Relaxed surfaces of Zn2MnPt (Fm-3m)

Miller indices refer to the conventional cell with roughly a = 6.1 Å. A slab's termination, or an adsorbate's site, needn't be the most stable one. Unless it was free, the lattice is the bulk crystal's, which may come from another functional.

A (110) slab (4 Mn, 4 Pt and 8 Zn atoms, net moment 15.7 μB), relaxed in RPBE with the first 8 atoms held:
16
Lattice="4.3724 0 0 0 6.1836 0 0 0 20.8387" pbc="T T F"
Pt 2.186 0 9.326
Zn 0 1.546 9.326
Mn 2.186 3.092 9.326
Zn 0 4.638 9.326
Mn 0 0 11.512
Zn 2.186 1.546 11.512
Pt 0 3.092 11.512
Zn 2.186 4.638 11.512
Zn 2.186 1.605 6.958
Zn 2.186 4.578 6.958
Mn 0 0 7.177
Pt 0 3.092 7.276
Pt 2.186 0 13.563
Mn 2.186 3.092 13.661
Zn 0 1.486 13.881
Zn 0 4.697 13.881

A (110) slab (4 Mn, 4 Pt and 8 Zn atoms, net moment 15.7 μB), relaxed in RPBE with the first 8 atoms held:
16
Lattice="4.3724 0 0 0 6.1836 0 0 0 20.8387" pbc="T T F"
Zn 2.186 1.605 5.708
Zn 2.186 4.578 5.708
Mn 0 0 5.927
Pt 0 3.092 6.026
Pt 2.186 0 8.076
Zn 0 1.546 8.076
Mn 2.186 3.092 8.076
Zn 0 4.638 8.076
Zn 2.186 1.566 10.192
Zn 2.186 4.618 10.192
Pt 0 3.092 10.278
Mn 0 0 10.375
Pt 2.186 0 12.264
Mn 2.186 3.092 12.353
Zn 0 1.505 12.669
Zn 0 4.678 12.669

A (110) slab with O added as an adsorbate (8 Mn, 1 O, 8 Pt and 16 Zn atoms, net moment 31.3 μB), relaxed in RPBE with the first 16 atoms held:
33
Lattice="4.3724 6.1836 0 -4.3724 6.1836 0 0 0 20.8387" pbc="T T F"
Zn -2.186 4.578 5.708
Zn 2.186 4.578 5.708
Zn -2.186 7.789 5.708
Zn 2.186 7.789 5.708
Mn 0 0 5.927
Mn 0 6.184 5.927
Pt 0 3.092 6.026
Pt 0 9.275 6.026
Zn 0 1.546 8.076
Mn -2.186 3.092 8.076
Mn 2.186 3.092 8.076
Zn 0 4.638 8.076
Pt -2.186 6.184 8.076
Pt 2.186 6.184 8.076
Zn 0 7.729 8.076
Zn 0 10.821 8.076
Pt 0.366 3.092 10.235
Zn 2.566 4.595 10.176
Zn -1.806 7.772 10.176
Zn -1.834 4.612 10.253
Mn 0.352 6.131 10.339
Mn -4.02 6.236 10.339
Zn 2.538 7.755 10.253
Pt 0.39 9.275 10.279
Pt 2.226 6.065 12.264
Pt -2.146 6.302 12.264
Mn -2.178 9.275 12.38
Mn -2.144 3.092 12.47
Zn 0.066 7.707 12.583
Zn 0.066 10.843 12.583
Zn 0.006 1.37 12.765
Zn 0.006 4.813 12.765
O -0.621 3.092 13.581

A (110) slab (8 Mn, 8 Pt and 16 Zn atoms, net moment 31.6 μB), relaxed in RPBE with the first 16 atoms held:
32
Lattice="4.3724 6.1836 0 -4.3724 6.1836 0 0 0 20.8387" pbc="T T F"
Zn -2.186 4.578 5.708
Zn 2.186 4.578 5.708
Zn -2.186 7.789 5.708
Zn 2.186 7.789 5.708
Mn 0 0 5.927
Mn 0 6.184 5.927
Pt 0 3.092 6.026
Pt 0 9.275 6.026
Zn 0 1.546 8.076
Mn -2.186 3.092 8.076
Mn 2.186 3.092 8.076
Zn 0 4.638 8.076
Pt -2.186 6.184 8.076
Pt 2.186 6.184 8.076
Zn 0 7.729 8.076
Zn 0 10.821 8.076
Zn -1.787 4.615 10.208
Zn 2.585 4.614 10.207
Zn -1.787 7.753 10.207
Zn 2.586 7.752 10.208
Pt 0.402 3.092 10.271
Mn -3.967 6.182 10.334
Mn 0.405 6.185 10.334
Pt 0.403 9.275 10.27
Pt -2.064 6.184 12.281
Pt 2.308 6.183 12.281
Mn -2.116 3.092 12.383
Mn -2.116 9.275 12.385
Zn 0.095 1.501 12.645
Zn 0.095 4.683 12.645
Zn 0.095 7.684 12.647
Zn 0.095 10.866 12.647
